Relaxed structures from a DFT study of these cases:
- an O vacancy near the interface of amorphous SiO2 on amorphous InGaZnO4 (model 2)
- an O vacancy with added 2 H near the interface of amorphous SiO2 on amorphous InGaZnO4 (model 2)

They can include metastable forms and reference structures, such as a clean host or a free molecule. Learned potentials proposed many of the starting structures, and made any amorphous part.

A periodic cell (Ga20H2In20O149Si35Zn20, charge +4), relaxed in HSE06:
246
Lattice="11 0 0 0 11 0 0 0 26.7144" pbc="T T T"
O 4.829 3.109 0.05
In 8.367 5.706 0.011
O 3.658 9.208 0.048
In 10.992 9.233 0.035
Zn 9.075 1.271 0.213
O 7.078 1.447 0.246
O 1.419 6.912 0.174
Zn 10.858 3.54 0.598
O 7.314 3.937 0.595
O 6.735 6.876 0.736
Zn 5.949 0.092 0.891
O 6.894 9.443 0.884
O 9.77 10.673 0.976
Zn 2.941 7.763 1.143
Ga 2.64 10.597 1.067
O 9.988 8.019 1.395
Zn 0.103 6.484 1.724
O 4.311 0.098 1.781
Zn 2.503 2.628 1.767
O 4.01 6.379 1.805
O 1.66 9.168 1.804
O 9.702 2.536 1.87
O 1.133 4.217 2.01
O 1.695 0.919 2.098
O 9.26 5.485 2.061
In 8.594 9.327 2.252
Zn 10.635 0.794 2.433
In 8.032 3.547 2.631
In 5.837 6.759 2.635
O 3.541 3.417 3.139
In 2.875 5.376 3.203
O 6.734 2.152 3.406
O 1.218 6.841 3.409
O 7.646 7.748 3.422
Ga 4.684 10.317 3.453
O 9.06 10.94 3.505
O 6.923 5.198 3.619
Ga 1.806 8.646 3.618
In 0.146 3.573 3.724
Ga 8.676 6.132 3.745
O 3.703 8.774 3.665
O 6.491 10.299 3.729
Zn 4.946 2.477 4.036
Zn 2.038 0.782 4.109
O 0.355 1.667 4.306
O 3.944 0.696 4.445
Ga 7.499 0.77 4.367
O 9.332 4.182 4.41
O 4.559 6.323 4.481
O 1.039 10.021 4.609
O 1.707 4.683 5.033
Zn 10.155 0.159 5.152
Zn 6.978 8.806 5.155
Ga 5.949 5.287 5.322
O 9.634 6.645 5.351
O 8.713 1.455 5.648
Ga 4.001 7.812 5.567
O 4.825 3.759 5.697
In 0.693 6.455 5.731
O 2.096 7.955 5.671
O 5.152 9.197 5.942
Ga 2.983 3.722 6.033
O 6.783 6.922 6.036
O 8.482 9.745 6
O 6.22 1.169 6.231
O 2.69 1.923 6.42
O 7.309 4.495 6.399
In 4.442 0.156 6.45
In 9.068 3.315 6.47
Ga 1.272 9.615 6.473
Ga 8.367 6.178 6.73
O 0.129 0.095 6.887
O 0.041 3.151 7.107
Zn 7.836 0.559 7.232
Ga 1.028 1.617 7.246
O 4.2 6.759 7.178
Zn 6.176 2.96 7.258
O 2.809 10.111 7.316
O 0.045 8.568 7.545
Ga 9.248 9.049 7.459
O 2.82 4.196 7.808
O 9.441 5.19 7.941
Zn 5.953 7.303 7.875
O 1.23 6.305 7.966
O 8.387 7.556 8.133
O 7.928 2.445 8.175
Zn 0.365 4.588 8.341
Ga 3.056 5.97 8.313
Zn 3.446 2.417 8.481
O 4.608 0.701 8.607
O 8.516 10.317 8.666
O 1.732 1.599 8.988
O 5.571 8.791 9.04
O 5.269 3.183 9.128
O 6.675 5.856 9.115
In 3.763 9.783 9.11
Ga 0.75 7.844 9.16
Ga 8.546 6.123 9.465
O 2.619 7.985 9.618
O 9.964 1.843 9.932
Ga 8.459 2.891 9.867
Zn 9.934 10.935 9.891
Ga 5.497 4.794 9.994
O 3.779 5.589 10.049
In 7.227 9.308 10.057
Ga 0.694 2.252 10.312
O 0.986 4.101 10.341
O 10.575 6.901 10.297
O 0.28 9.492 10.323
In 5.246 1.427 10.47
O 8.869 4.583 10.56
O 8.075 7.497 10.932
O 3.567 10.797 10.999
O 7.271 2.166 11.151
Ga 3.46 7.244 11.188
Zn 10.584 5.136 11.313
O 6.121 10.631 11.336
O 3.781 2.893 11.419
O 8.81 10.163 11.384
Ga 2.533 4.383 11.499
In 9.883 8.398 11.681
In 1.658 10.334 11.692
O 0.825 1.211 11.782
O 5.946 4.857 11.802
O 5.14 7.75 11.939
O 2.389 6.09 12.126
H 3.692 2.593 12.334
In 6.827 6.593 12.335
O 2.703 8.648 12.409
In 7.629 0.523 12.485
In 4.59 9.689 12.571
Zn 6.747 3.418 12.789
O 1.73 3.701 13.022
O 10.674 5.944 13.113
Zn 1.471 7.316 13.293
O 6.021 1.723 13.425
O 0.088 8.815 13.379
H 9.794 6.182 13.469
In 0.972 1.877 13.745
O 8.189 7.099 13.797
O 1.608 10.899 13.876
O 10.229 3.003 13.976
O 7.91 4.276 14.012
O 7.951 10.591 14.199
O 4.883 10.544 14.347
In 0.743 4.707 14.585
Si 0.578 9.862 14.566
Si 5.221 1.067 14.697
O 3.826 1.932 14.848
Si 9.01 3.539 14.89
O 1.615 6.532 15.169
O 10.392 10.771 15.158
Si 7.996 7.489 15.349
O 6.383 7.939 15.437
O 1.53 3.01 15.521
O 3.723 8.018 15.456
Si 8.856 10.304 15.466
O 8.938 8.709 15.748
O 1.305 9.041 15.746
O 8.392 2.415 15.841
O 9.905 4.641 15.879
Si 3.043 2.733 16.018
O 6.032 1.248 16.088
Si 5.046 7.452 16.054
Si 2.177 7.744 16.075
O 3.829 4.136 16.292
O 8.183 6.382 16.499
O 8.279 0.003 16.789
Si 7.499 1.412 16.751
O 5.019 6.301 17.08
Si 9.292 5.438 17.222
O 2.887 1.868 17.344
Si 4.734 4.718 17.489
O 6.174 4.063 17.554
O 2.454 7.549 17.619
O 10.376 6.259 18.083
O 8.64 4.354 18.185
O 7.443 1.975 18.257
O 0.623 0.785 18.358
Si 1.938 1.735 18.64
Si 7.309 3.543 18.599
O 3.989 4.628 18.88
O 1.417 3.168 19.179
Si 2.514 7.872 19.227
O 9.905 9.739 19.282
O 2.952 9.388 19.494
Si 10.827 0.057 19.584
O 2.94 1.032 19.69
Si 10.762 6.506 19.68
O 1.079 7.428 19.758
O 3.643 6.968 19.904
O 6.972 3.821 20.116
Si 3.805 5.419 20.292
O 9.878 1.119 20.37
O 0.011 5.055 20.36
O 9.651 7.399 20.442
Si 2.59 10.656 20.452
Si 1.19 3.952 20.584
Si 9.304 8.975 20.623
O 0.997 10.612 20.622
O 2.518 4.781 20.994
O 7.72 9.049 20.97
O 5.101 5.319 21.199
Si 6.391 4.413 21.499
O 0.955 2.84 21.733
Si 9.408 0.571 21.832
O 9.854 9.961 21.846
O 3.29 10.707 21.872
O 7.795 0.515 21.97
O 7.465 5.351 22.205
Si 7.266 9.985 22.241
O 5.909 3.138 22.348
O 5.677 9.85 22.271
O 10.075 1.499 22.968
Si 4.44 10.587 22.97
Si 0.491 2.264 23.165
O 8.836 7.367 23.343
O 9.724 5.01 23.408
Si 8.322 5.831 23.479
O 4.975 0.984 23.578
Si 5.384 2.53 23.716
O 7.849 9.666 23.735
O 1.421 1.227 24.029
O 0.544 3.486 24.216
O 3.826 9.717 24.172
O 4.028 3.276 24.253
O 1.023 6.003 24.444
Si 8.905 8.61 24.369
Si 10.848 4.893 24.523
O 6.53 2.78 24.845
O 10.339 9.133 24.826
O 7.576 5.562 24.858
O 3.274 7.26 25.035
Si 4.08 8.638 25.312
O 5.666 8.339 25.425
Si 1.247 1.28 25.645
Si 2.137 6.252 25.579
Si 3.554 3.429 25.771
O 8.245 8.076 25.802
O 2.845 4.844 26.028
O 10.259 4.91 26.067
O 10.852 1.879 26.206
O 2.461 2.285 26.297
O 1.524 10.805 26.27
Si 6.435 2.876 26.453
Si 6.811 8.217 26.53

A periodic cell (Ga20H2In20O149Si35Zn20, charge +2), relaxed in HSE06:
246
Lattice="11 0 0 0 11 0 0 0 26.7144" pbc="T T T"
O 4.747 3.177 -0.002
In 0.012 9.043 0.04
In 8.376 5.717 0.062
O 3.546 9.067 0.102
Zn 9.027 1.165 0.211
O 6.974 1.438 0.166
Zn 10.749 3.518 0.616
O 7.236 3.928 0.571
O 6.73 6.882 0.722
Zn 5.884 0.098 0.883
O 6.829 9.444 0.91
O 9.763 10.557 0.969
Ga 2.572 10.515 1.073
Zn 2.721 7.572 1.208
O 9.812 7.859 1.328
Zn 2.382 2.569 1.724
O 4.014 6.266 1.719
O 4.255 0.022 1.785
O 9.559 2.404 1.787
O 1.508 9.169 1.813
O 1.035 4.073 2.035
O 1.653 0.85 2.13
O 9.098 5.348 2.074
In 8.544 9.243 2.24
Zn 10.772 6.553 2.312
Zn 10.595 0.741 2.407
In 7.959 3.461 2.605
In 5.793 6.654 2.584
O 1.543 6.822 2.967
O 3.503 3.32 3.051
In 2.905 5.264 3.189
O 6.669 2.061 3.422
O 7.513 7.667 3.441
Ga 4.62 10.285 3.461
O 9 10.825 3.529
Ga 1.694 8.581 3.62
O 6.83 5.1 3.673
O 3.594 8.777 3.737
In 0.141 3.588 3.824
Ga 8.558 6.024 3.809
O 6.411 10.229 3.793
Zn 4.869 2.419 4.031
Zn 1.981 0.762 4.152
O 0.264 1.628 4.29
Ga 7.457 0.691 4.383
O 9.236 4.068 4.403
O 4.519 6.271 4.417
O 10.125 6.748 4.424
O 3.904 0.638 4.494
O 0.986 9.985 4.625
Zn 10.155 0.103 5.138
O 1.591 4.623 5.138
Zn 6.935 8.707 5.101
Ga 5.804 5.178 5.347
Ga 3.796 7.735 5.431
O 4.637 3.679 5.631
O 1.864 7.764 5.574
O 8.681 1.358 5.655
O 5.078 9.04 6.001
Ga 2.852 3.596 6.122
In 0.298 6.321 6.098
O 8.379 9.556 6.095
O 6.738 6.784 6.172
O 6.201 0.981 6.326
O 2.531 1.782 6.399
In 9.1 3.284 6.413
O 7.097 4.249 6.429
In 4.33 0.124 6.526
Ga 1.188 9.437 6.454
O 0.046 10.908 6.939
O 4.088 6.666 6.994
O 9.61 5.353 7.098
Zn 7.91 0.409 7.257
Zn 6.216 2.707 7.296
Ga 7.82 5.815 7.305
O 2.753 9.908 7.296
Ga 0.974 1.415 7.354
O 10.972 2.957 7.351
Zn 5.613 7.798 7.503
O 10.975 8.299 7.506
Ga 9.183 8.843 7.521
O 2.799 4.087 7.931
O 8.137 2.317 8.144
O 1.227 6.135 8.177
Ga 3.117 5.967 8.322
Zn 0.776 4.243 8.502
O 8.374 7.468 8.483
O 4.46 0.603 8.685
O 8.543 10.168 8.734
Zn 3.381 2.427 8.929
O 7.24 5.308 9.035
O 1.619 1.408 9.095
O 5.444 3.006 9.057
O 5.524 8.711 9.145
In 3.622 9.713 9.179
Ga 0.801 7.748 9.254
O 2.733 7.761 9.591
O 4.309 5.745 9.733
Ga 8.612 2.748 9.826
Ga 8.818 6.093 9.801
Zn 10.132 10.506 9.818
Ga 5.742 4.612 9.868
In 7.337 8.888 10.096
O 0.727 9.49 10.073
O 9.377 4.368 10.343
O 9.846 1.425 10.359
O 10.576 6.863 10.398
Ga 0.636 1.971 10.511
O 1.105 3.797 10.5
In 5.273 1.286 10.568
O 3.693 2.649 10.953
O 7.35 2.108 11.112
Ga 3.788 7.005 11.068
O 3.654 10.646 11.113
O 8.071 7.083 11.207
O 6.371 10.502 11.335
Zn 10.915 5.043 11.411
O 9.041 9.604 11.372
Ga 2.717 3.952 11.693
O 6 4.673 11.701
In 1.718 10.104 11.842
O 5.392 7.611 11.935
In 8.191 0.396 11.991
O 0.837 0.986 12.015
O 2.828 5.747 12.007
In 9.79 7.829 12.331
O 2.91 8.402 12.365
In 4.804 9.526 12.438
Zn 6.74 3.221 12.713
In 6.848 6.248 12.681
O 0.017 6.099 13.03
O 1.79 3.566 13.201
Zn 1.829 7.01 13.177
O 5.762 1.708 13.298
O 0.304 8.972 13.329
O 7.887 4.482 13.729
In 1.001 1.77 13.924
O 8.221 7.342 13.864
O 8.333 0.268 13.975
O 10.217 3.153 14.012
O 1.977 10.82 14.032
O 4.899 10.529 14.34
H 5.268 6.352 14.393
In 0.736 4.745 14.597
Si 0.818 9.863 14.605
Si 5.169 1.176 14.665
Si 8.952 3.818 14.757
O 3.727 1.826 15.006
H 4.407 10.011 14.998
O 10.708 10.982 15.075
O 1.863 6.466 15.169
Si 9.093 10.72 15.251
Si 8.017 7.87 15.385
O 3.82 8.168 15.453
O 6.431 8.237 15.544
O 8.986 9.131 15.514
Si 5.157 7.251 15.592
O 8.104 2.865 15.715
O 1.452 3.014 15.665
O 9.794 4.899 15.788
O 1.302 8.949 15.833
O 6.08 1.262 15.996
Si 2.987 2.754 16.114
Si 2.333 7.732 16.072
O 3.84 4.124 16.236
O 8.549 0.427 16.579
Si 7.526 1.663 16.622
O 8.321 6.82 16.562
O 5.086 6.323 16.88
Si 9.261 5.666 17.185
Si 4.633 4.867 17.434
O 2.906 1.942 17.481
O 2.556 7.532 17.633
O 5.957 4.095 17.835
O 8.471 4.612 18.072
O 10.429 6.288 18.095
O 7.494 2.132 18.155
O 0.613 0.832 18.388
Si 7.288 3.663 18.626
Si 1.904 1.797 18.731
O 3.669 4.945 18.695
O 1.355 3.228 19.228
Si 2.534 7.954 19.207
O 9.829 9.797 19.262
O 2.942 9.493 19.424
Si 10.788 0.084 19.583
Si 10.789 6.593 19.682
O 1.062 7.569 19.707
O 2.865 1.111 19.832
O 3.579 7.106 20.075
O 7.214 3.782 20.207
Si 3.761 5.517 20.214
O 9.857 1.162 20.367
O 0.072 5.175 20.416
O 9.636 7.454 20.423
Si 2.541 10.668 20.478
Si 1.205 4.024 20.637
Si 9.251 9.02 20.61
O 0.945 10.585 20.61
O 5.196 5.301 20.844
O 2.585 4.78 21.024
O 7.668 9.084 20.968
Si 6.41 4.446 21.447
Si 9.364 0.612 21.82
O 0.93 2.901 21.764
O 9.807 10.004 21.827
O 7.749 0.557 21.94
O 3.212 10.598 21.91
Si 7.223 10.028 22.243
O 5.783 3.247 22.307
O 7.346 5.441 22.259
O 5.635 9.895 22.311
O 10.035 1.53 22.956
Si 4.381 10.62 23.003
Si 0.453 2.287 23.179
O 9.633 5.007 23.407
O 8.794 7.402 23.352
O 4.861 1.083 23.472
Si 8.261 5.874 23.516
Si 5.271 2.619 23.675
O 7.838 9.723 23.718
O 1.384 1.243 24.022
O 3.922 3.359 24.226
O 0.477 3.496 24.229
O 0.953 6.012 24.299
O 3.836 9.845 24.295
Si 8.873 8.654 24.375
Si 10.784 4.908 24.507
O 6.433 2.83 24.792
O 3.26 7.301 24.819
O 10.311 9.154 24.827
O 7.549 5.619 24.91
Si 4.017 8.641 25.338
Si 2.07 6.369 25.408
O 5.607 8.352 25.444
Si 1.207 1.279 25.649
Si 3.453 3.527 25.753
O 8.185 8.159 25.788
O 2.744 4.958 25.963
O 10.234 4.915 26.053
O 10.793 1.844 26.19
O 2.376 2.364 26.279
O 1.537 10.819 26.254
Si 6.352 2.896 26.41
Si 6.763 8.23 26.535
O 1.332 7.166 26.602

A periodic cell (Ga20H2In20O149Si35Zn20, charge +2), relaxed in HSE06:
246
Lattice="11 0 0 0 11 0 0 0 26.7144" pbc="T T T"
In 0.005 9.063 0.034
In 8.382 5.754 0.069
O 3.527 9.067 0.081
Zn 9.041 1.194 0.205
O 6.986 1.471 0.154
Zn 10.765 3.547 0.598
O 7.238 3.955 0.572
O 6.704 6.894 0.72
Zn 5.893 0.126 0.844
O 6.812 9.458 0.901
O 9.759 10.579 0.965
Ga 2.578 10.518 1.056
Zn 2.715 7.563 1.184
O 9.8 7.877 1.318
Zn 2.401 2.567 1.71
O 4.008 6.262 1.709
O 4.271 0.022 1.754
O 9.588 2.428 1.786
O 1.513 9.174 1.8
O 1.063 4.077 2.014
O 1.676 0.851 2.12
O 9.117 5.364 2.068
In 8.53 9.265 2.232
Zn 10.771 6.594 2.319
Zn 10.615 0.744 2.403
In 7.976 3.471 2.594
In 5.787 6.653 2.584
O 1.548 6.832 2.956
O 3.51 3.309 3.057
In 2.901 5.258 3.171
O 6.703 2.06 3.414
O 7.521 7.668 3.429
Ga 4.66 10.28 3.421
O 9.025 10.826 3.534
Ga 1.731 8.591 3.602
O 6.848 5.099 3.662
O 3.636 8.768 3.708
In 0.141 3.581 3.788
Ga 8.568 6.031 3.804
O 6.45 10.23 3.773
Zn 4.903 2.415 4.005
Zn 2.018 0.779 4.154
O 0.279 1.625 4.264
Ga 7.484 0.695 4.39
O 9.252 4.078 4.401
O 4.542 6.258 4.408
O 10.13 6.768 4.421
O 3.955 0.626 4.464
O 1.036 9.99 4.614
Zn 10.187 0.1 5.131
O 1.613 4.622 5.098
Zn 6.981 8.711 5.088
Ga 5.843 5.169 5.341
Ga 3.837 7.734 5.409
O 4.679 3.669 5.609
O 1.907 7.763 5.554
O 8.714 1.357 5.665
Ga 2.881 3.571 6.047
O 5.122 9.034 5.979
In 0.331 6.33 6.066
O 8.411 9.557 6.104
O 6.79 6.77 6.156
O 6.243 0.977 6.315
O 2.548 1.759 6.305
In 9.135 3.274 6.416
O 7.139 4.244 6.435
Ga 1.23 9.432 6.439
In 4.376 0.106 6.493
O 0.086 10.896 6.919
O 4.14 6.683 6.981
O 9.675 5.331 7.1
Zn 7.948 0.404 7.266
Ga 1.026 1.399 7.318
Zn 6.272 2.696 7.301
O 0.017 2.932 7.316
Ga 7.882 5.82 7.302
O 2.799 9.901 7.283
Zn 5.676 7.8 7.48
O 0.015 8.289 7.484
Ga 9.224 8.845 7.529
O 2.838 4.061 7.854
O 1.297 6.146 8.142
O 8.174 2.312 8.187
Ga 3.164 5.906 8.251
Zn 0.784 4.262 8.428
O 8.425 7.445 8.461
O 4.532 0.584 8.665
O 8.555 10.155 8.742
Zn 3.441 2.458 8.908
O 1.752 1.367 9.027
O 7.295 5.295 9.026
O 5.46 3.003 9.052
O 5.572 8.709 9.124
Ga 0.823 7.729 9.233
In 3.678 9.705 9.161
O 4.324 5.72 9.685
O 2.745 7.809 9.654
Ga 5.789 4.618 9.846
Ga 8.864 6.076 9.82
Ga 8.678 2.72 9.88
Zn 10.063 10.568 9.912
In 7.357 8.898 10.109
O 0.615 9.44 10.102
O 10 1.486 10.331
O 1.184 3.804 10.348
Ga 0.788 1.954 10.443
O 9.382 4.359 10.444
O 10.616 6.821 10.368
In 5.287 1.263 10.533
O 3.742 2.661 11
Ga 3.835 6.971 11.025
O 3.645 10.617 11.104
O 7.38 2.061 11.154
O 8.109 7.128 11.178
O 8.972 9.684 11.429
O 6.315 10.486 11.398
Zn 10.98 4.941 11.479
Ga 2.691 3.96 11.656
O 6.055 4.709 11.665
In 1.691 10.04 11.784
O 5.406 7.601 11.888
O 1.075 1.002 11.977
O 2.931 5.731 12.037
In 8.007 0.368 12.239
In 9.916 7.906 12.233
O 2.919 8.432 12.452
In 4.768 9.484 12.468
Zn 6.647 3.236 12.7
In 6.92 6.298 12.671
O 1.388 3.714 12.934
O 0.092 6.202 12.991
Zn 1.919 6.985 13.21
O 0.382 9.121 13.279
O 5.977 1.596 13.44
In 0.592 1.948 13.767
O 7.65 4.573 13.836
O 8.575 7.383 13.8
O 8.916 0.418 14.019
O 10.016 3.362 13.992
H 4.456 5.673 14.364
O 4.856 10.496 14.396
In 0.589 4.869 14.597
O 1.049 0.266 14.712
Si 5.177 1.137 14.747
O 6.326 7.189 14.727
Si 8.76 3.932 14.819
Si 0.524 9.781 14.793
O 3.726 1.828 14.905
Si 7.812 7.805 15.142
H 4.55 9.907 15.105
O 1.846 6.441 15.218
O 7.575 9.396 15.228
Si 8.784 10.493 15.331
Si 4.93 6.643 15.357
O 1.399 3.128 15.464
O 3.944 7.93 15.456
O 10.102 9.593 15.542
O 8.004 2.855 15.712
O 1.596 8.998 15.697
O 9.583 5.022 15.823
Si 2.853 2.682 15.994
O 6.032 1.228 16.119
Si 2.423 7.7 16.075
O 3.742 3.993 16.287
O 8.29 7.143 16.527
O 8.499 0.408 16.615
Si 7.51 1.668 16.684
O 5.185 6.021 16.81
Si 9.032 5.851 17.176
O 2.653 1.805 17.305
Si 4.534 4.696 17.493
O 2.6 7.542 17.648
O 8.038 4.868 17.937
O 5.695 3.782 18.074
O 10.219 6.296 18.148
O 7.625 2.212 18.188
O 0.464 0.779 18.381
Si 1.773 1.732 18.644
Si 7.188 3.694 18.663
O 3.529 5.008 18.68
O 1.288 3.182 19.169
Si 2.489 7.929 19.226
O 9.754 9.742 19.323
O 2.899 9.46 19.471
Si 10.701 0.042 19.613
O 0.986 7.543 19.63
O 2.79 1.078 19.714
Si 10.712 6.572 19.699
O 7.282 3.856 20.242
Si 3.685 5.488 20.225
O 3.473 7.078 20.165
O 9.78 1.125 20.398
O 0.041 5.138 20.38
O 9.612 7.42 20.528
Si 2.488 10.679 20.462
Si 1.154 3.963 20.59
O 0.893 10.582 20.621
Si 9.203 8.981 20.686
O 5.148 5.25 20.79
O 2.54 4.689 21.02
O 7.619 9.046 21.03
Si 6.388 4.471 21.451
O 0.857 2.841 21.713
Si 9.305 0.592 21.859
O 9.759 9.986 21.885
O 3.18 10.708 21.89
O 7.691 0.539 21.97
O 5.789 3.243 22.292
O 7.255 5.504 22.293
O 5.571 9.891 22.313
Si 7.16 10.014 22.278
O 9.984 1.517 22.985
Si 4.335 10.652 22.997
Si 0.41 2.276 23.159
O 9.584 5.028 23.39
O 8.768 7.426 23.367
O 4.86 1.091 23.497
Si 8.218 5.903 23.527
Si 5.274 2.631 23.669
O 7.769 9.727 23.759
O 1.362 1.254 24.006
O 3.927 3.382 24.209
O 0.446 3.513 24.174
O 0.926 6.024 24.274
O 3.781 9.854 24.273
Si 8.84 8.677 24.392
Si 10.753 4.92 24.474
O 6.437 2.858 24.783
O 3.242 7.305 24.795
O 10.275 9.192 24.833
O 7.529 5.641 24.93
Si 3.994 8.649 25.314
Si 2.047 6.378 25.381
O 5.588 8.372 25.43
Si 1.204 1.292 25.634
Si 3.451 3.545 25.735
O 8.168 8.16 25.804
O 2.723 4.967 25.938
O 10.22 4.923 26.027
O 10.798 1.871 26.177
O 1.528 10.832 26.244
O 2.383 2.371 26.254
Si 6.357 2.93 26.401
Si 6.735 8.24 26.531
O 1.316 7.176 26.58
O 4.747 3.205 26.698

A periodic cell (Ga20H2In20O149Si35Zn20), relaxed in HSE06:
246
Lattice="11 0 0 0 11 0 0 0 26.7144" pbc="T T T"
In 8.334 5.679 0.045
O 6.941 1.396 0.123
In -0.001 9.043 0.083
O 3.532 9.082 0.123
Zn 9.005 1.143 0.203
O 7.217 3.888 0.523
Zn 10.698 3.509 0.623
O 6.721 6.868 0.732
Zn 5.873 0.093 0.943
O 6.823 9.437 0.916
O 9.748 10.556 0.985
Ga 2.542 10.548 1.107
Zn 2.689 7.592 1.235
O 9.79 7.865 1.36
O 9.485 2.391 1.742
Zn 2.324 2.592 1.74
O 3.985 6.282 1.719
O 4.229 0.031 1.809
O 1.473 9.19 1.816
O 0.965 4.085 2.035
O 9.046 5.33 2.053
O 1.631 0.873 2.158
Zn 10.729 6.533 2.333
In 8.518 9.238 2.277
Zn 10.553 0.761 2.432
In 7.895 3.429 2.594
In 5.751 6.668 2.599
O 1.51 6.846 2.944
O 3.507 3.365 2.979
In 2.871 5.289 3.214
O 6.597 2.028 3.394
O 7.476 7.648 3.458
Ga 4.554 10.285 3.491
O 8.926 10.827 3.538
O 6.761 5.08 3.646
Ga 1.639 8.601 3.644
O 3.534 8.779 3.747
Ga 8.501 5.986 3.802
O 6.349 10.201 3.787
In 0.09 3.639 3.85
Zn 4.797 2.418 4.029
O 0.153 1.659 4.227
Zn 1.906 0.835 4.272
Ga 7.356 0.674 4.425
O 9.15 4.056 4.377
O 4.452 6.285 4.428
O 10.086 6.689 4.405
O 3.853 0.641 4.522
O 0.919 10.02 4.623
Zn 10.086 0.119 5.146
O 1.549 4.668 5.096
Zn 6.876 8.688 5.13
Ga 5.739 5.159 5.334
Ga 3.716 7.734 5.474
O 8.614 1.351 5.647
O 4.56 3.681 5.594
O 1.786 7.795 5.55
O 5.029 9.02 6.005
In 0.25 6.361 6.117
O 6.634 6.736 6.146
O 8.307 9.575 6.106
Ga 2.771 3.645 6.153
O 6.158 0.973 6.266
O 2.344 1.838 6.287
In 9.008 3.253 6.393
O 7.044 4.232 6.408
In 4.303 0.073 6.541
Ga 1.097 9.502 6.473
O 10.997 10.994 6.921
O 3.943 6.691 7.043
O 9.544 5.324 7.089
Zn 7.853 0.398 7.285
Zn 6.155 2.699 7.28
Ga 7.738 5.807 7.322
O 2.694 9.891 7.287
Ga 0.879 1.515 7.418
O 10.854 3.032 7.387
O 10.868 8.338 7.442
Zn 5.539 7.738 7.523
Ga 9.054 8.844 7.573
O 2.806 4.137 7.909
O 8.046 2.284 8.136
O 1.034 6.102 8.177
Ga 2.942 5.974 8.38
O 8.208 7.415 8.357
O 4.408 0.597 8.62
Zn 10.911 4.537 8.617
O 8.378 10.13 8.78
Zn 3.319 2.528 8.896
O 5.39 3.064 9.01
O 1.639 1.478 9.095
O 7.17 5.276 9.052
O 5.401 8.685 9.123
Ga 0.631 7.819 9.236
In 3.54 9.695 9.201
O 2.541 7.732 9.547
Ga 8.592 2.69 9.821
O 4.155 5.768 9.816
Ga 8.672 6.197 9.838
Ga 5.639 4.66 9.896
O 0.493 9.58 10.029
Zn 9.829 10.577 10.036
O 9.462 4.394 10.142
O 9.952 1.507 10.19
In 7.077 8.998 10.249
O 10.288 7.088 10.25
In 5.271 1.34 10.428
Ga 0.679 1.978 10.553
O 3.695 2.635 10.871
O 1.016 3.775 10.915
O 7.351 2.132 11.106
O 3.468 10.526 11.097
Ga 3.642 7.048 11.154
O 7.825 7.153 11.193
O 6.094 10.615 11.272
O 8.718 9.738 11.525
Ga 2.711 3.869 11.709
O 5.964 4.743 11.704
In 1.534 10.087 11.752
Zn 10.55 4.661 11.93
O 5.19 7.773 12.046
O 0.92 1.087 12.134
O 2.919 5.653 12.226
In 9.609 7.949 12.278
O 2.617 8.229 12.268
In 7.585 0.373 12.454
Zn 6.919 3.383 12.661
In 6.65 6.4 12.785
In 4.316 9.581 12.818
O 10.708 6.298 12.864
Zn 1.437 6.955 13.172
O 0.24 9.078 13.279
O 6.18 1.836 13.483
O 2.604 3.426 13.488
O 10.319 3.428 13.626
O 8.05 4.696 13.6
O 2.411 10.422 13.826
O 8.894 0.588 13.918
In 0.966 2.115 13.913
O 8.063 7.563 13.866
In 3.596 5.079 14.236
H 5.289 5.633 14.162
O 5.558 10.49 14.151
Si 1.084 9.812 14.484
Si 9.168 4.054 14.611
Si 5.587 0.992 14.737
O 0.145 0.038 15.026
O 2.273 6.492 15.03
O 4.142 1.549 15.218
Si 9.511 10.885 15.192
Si 8.111 8.075 15.402
O 9.089 9.349 15.394
O 8.352 2.961 15.49
O 4.02 8.325 15.689
O 1.37 8.825 15.726
O 1.637 2.445 15.765
O 9.865 4.989 15.763
O 6.583 8.341 15.84
O 6.565 1.12 16.034
Si 2.527 7.75 16.025
Si 3.17 2.427 16.143
O 3.881 3.985 16.17
O 9.127 0.668 16.543
Si 7.961 1.78 16.511
O 8.657 7.089 16.539
Si 5.278 7.86 16.627
O 5.156 6.219 16.735
Si 9.391 5.778 17.097
Si 4.704 4.799 17.363
O 2.563 7.477 17.612
O 3.203 1.941 17.672
O 5.977 3.958 17.797
O 7.897 2.318 18.03
O 8.373 4.926 18.007
H 5.249 8.442 17.969
O 10.56 6.237 18.118
O 0.776 0.787 18.408
Si 7.405 3.76 18.531
O 3.721 4.923 18.612
Si 2.051 1.77 18.78
O 1.439 3.188 19.247
Si 2.575 7.928 19.169
O 9.892 9.784 19.249
O 2.98 9.471 19.395
Si 10.88 0.058 19.557
Si 10.863 6.567 19.682
O 1.133 7.551 19.753
O 2.914 1.08 19.969
O 3.653 7.085 20.01
O 7.302 3.791 20.133
Si 3.831 5.495 20.127
O 9.948 1.142 20.34
O 9.706 7.439 20.425
O 0.15 5.16 20.45
Si 2.578 10.598 20.5
Si 1.287 4.011 20.631
Si 9.316 9.003 20.594
O 0.983 10.513 20.624
O 5.279 5.294 20.736
O 2.683 4.763 20.981
O 7.728 9.068 20.956
Si 6.48 4.441 21.365
Si 9.425 0.603 21.784
O 1.013 2.911 21.783
O 9.848 9.992 21.823
O 7.808 0.548 21.904
O 3.235 10.425 21.934
O 7.385 5.443 22.212
Si 7.286 10.021 22.225
O 5.821 3.274 22.256
O 5.697 9.89 22.314
O 10.073 1.539 22.92
Si 4.423 10.597 22.99
Si 0.488 2.293 23.173
O 4.841 1.109 23.342
O 9.639 4.994 23.399
O 8.808 7.393 23.36
Si 8.268 5.864 23.493
Si 5.272 2.63 23.606
O 7.883 9.727 23.711
O 1.396 1.241 24.025
O 3.925 3.36 24.183
O 0.488 3.499 24.229
O 0.944 6.019 24.3
O 3.923 9.902 24.345
Si 8.886 8.641 24.388
Si 10.784 4.906 24.506
O 6.426 2.792 24.742
O 3.228 7.358 24.802
O 7.533 5.602 24.875
O 10.321 9.13 24.858
Si 2.068 6.392 25.4
Si 4.016 8.664 25.365
O 5.594 8.316 25.469
Si 1.201 1.291 25.651
Si 3.45 3.533 25.714
O 8.172 8.145 25.787
O 2.774 4.981 25.917
O 10.215 4.911 26.043
O 10.776 1.842 26.175
O 2.356 2.396 26.257
O 1.54 10.839 26.264
Si 6.336 2.857 26.362
O 1.325 7.164 26.604
Si 6.759 8.217 26.551
O 4.741 3.162 26.66
